Relaxed surfaces of AlMn3 (I4/mmm)

Miller indices refer to the conventional cell with roughly a = 3.8 Å, c = 7.3 Å. A slab's termination, or an adsorbate's site, needn't be the most stable one. Unless it was free, the lattice is the bulk crystal's, which may come from another functional.

A (112) slab (5 Al and 15 Mn atoms, net moment 14.4 μB), relaxed in r2SCAN:
20
Lattice="4.5364 0 0 0 5.4305 0 0 0 22.9806" pbc="T T F"
Al 1.68 2.715 7.027
Mn 1.707 0 7.128
Mn 3.956 1.359 7.05
Mn 3.956 4.071 7.05
Al 0.011 0 9.308
Mn 2.279 1.367 9.317
Mn 0.041 2.715 9.282
Mn 2.279 4.063 9.317
Mn 2.911 0 11.49
Mn 0.643 1.358 11.49
Al 2.911 2.715 11.49
Mn 0.643 4.073 11.49
Al 1.275 0 13.673
Mn 3.544 1.367 13.663
Mn 1.245 2.715 13.698
Mn 3.544 4.063 13.663
Mn 4.116 0 15.852
Mn 1.866 1.359 15.93
Mn 1.866 4.071 15.93
Al 4.142 2.715 15.954

A (001) slab (3 Al and 9 Mn atoms, net moment 8.2 μB), relaxed in r2SCAN with the first 4 atoms held:
12
Lattice="3.8399 0 0 0 3.8399 0 0 0 23.3652" pbc="T T F"
Mn 1.92 0 10.774
Mn 0 1.92 10.774
Al 0 0 12.591
Mn 1.92 1.92 12.591
Mn 1.92 0 7.093
Mn 0 1.92 7.093
Mn 0 0 8.937
Al 1.92 1.92 9.022
Mn 1.92 0 14.392
Mn 0 1.92 14.392
Mn 0 0 16.192
Al 1.92 1.92 16.154

A (100) slab (6 Al and 18 Mn atoms, net moment 15.9 μB), relaxed in r2SCAN:
24
Lattice="3.8399 0 0 0 7.2682 0 0 0 23.8798" pbc="T T F"
Al 0 0 7.042
Mn 1.92 1.849 7.07
Mn 1.92 5.419 7.07
Mn 0 3.634 7.183
Mn 1.92 0 8.992
Mn 0 1.811 9.062
Al 1.92 3.634 9.096
Mn 0 5.457 9.062
Al 0 0 10.981
Mn 1.92 1.8 10.989
Mn 0 3.634 10.973
Mn 1.92 5.468 10.989
Mn 1.92 0 12.907
Mn 0 1.834 12.89
Al 1.92 3.634 12.899
Mn 0 5.435 12.89
Al 0 0 14.784
Mn 1.92 1.823 14.818
Mn 1.92 5.445 14.818
Mn 0 3.634 14.888
Mn 1.92 0 16.696
Mn 0 1.785 16.81
Al 1.92 3.634 16.838
Mn 0 5.484 16.81

A (111) slab (18 Al and 54 Mn atoms, net moment 52.7 μB), relaxed in r2SCAN:
72
Lattice="5.4305 0 0 0 15.5176 0 0 0 25.726" pbc="T T F"
Mn 1.36 5.805 7.115
Mn 4.071 5.805 7.115
Al 2.715 3.531 7.664
Mn 0 3.571 7.728
Al 0 11.28 7.733
Mn 2.715 11.383 7.705
Mn 1.358 1.263 8.247
Mn 4.072 1.263 8.247
Mn 1.358 8.993 8.167
Mn 4.073 8.993 8.167
Al 2.715 14.489 8.847
Mn 0 14.523 8.921
Al 0 6.895 9.081
Mn 2.715 6.917 9.059
Mn 1.366 4.696 9.725
Mn 4.065 4.696 9.725
Mn 1.353 12.401 9.666
Mn 4.077 12.401 9.666
Mn 0 10.178 10.238
Al 2.715 10.194 10.24
Al 0 2.486 10.286
Mn 2.715 2.502 10.256
Mn 1.362 0.281 10.897
Mn 4.068 0.281 10.897
Mn 1.358 8.057 10.982
Mn 4.073 8.057 10.982
Mn 2.715 13.64 11.529
Mn 0 5.886 11.625
Al 2.715 5.892 11.643
Al 0 13.622 11.575
Mn 1.36 3.685 12.243
Mn 4.07 3.685 12.243
Mn 1.357 11.418 12.177
Mn 4.074 11.418 12.177
Mn 0 1.504 12.863
Al 2.715 1.504 12.863
Al 0 9.263 12.863
Mn 2.715 9.263 12.863
Mn 1.357 7.108 13.549
Mn 4.074 7.108 13.549
Mn 1.36 14.841 13.483
Mn 4.07 14.841 13.483
Mn 0 12.639 14.101
Al 2.715 12.634 14.082
Al 0 4.904 14.151
Mn 2.715 4.885 14.197
Mn 1.358 10.469 14.744
Mn 4.073 10.469 14.744
Mn 1.362 2.727 14.829
Mn 4.068 2.727 14.829
Al 0 0.522 15.44
Mn 2.715 0.506 15.47
Mn 0 8.347 15.488
Al 2.715 8.332 15.486
Mn 1.366 13.83 16.001
Mn 4.065 13.83 16.001
Mn 1.353 6.125 16.06
Mn 4.077 6.125 16.06
Al 0 11.63 16.645
Mn 2.715 11.608 16.666
Mn 0 4.002 16.805
Al 2.715 4.036 16.879
Mn 1.358 1.745 17.479
Mn 4.072 1.745 17.479
Mn 1.358 9.533 17.559
Mn 4.073 9.533 17.559
Mn 2.715 7.143 18.021
Al 0 7.246 17.993
Mn 0 14.954 17.998
Al 2.715 14.995 18.062
Mn 1.36 12.721 18.611
Mn 4.071 12.721 18.611
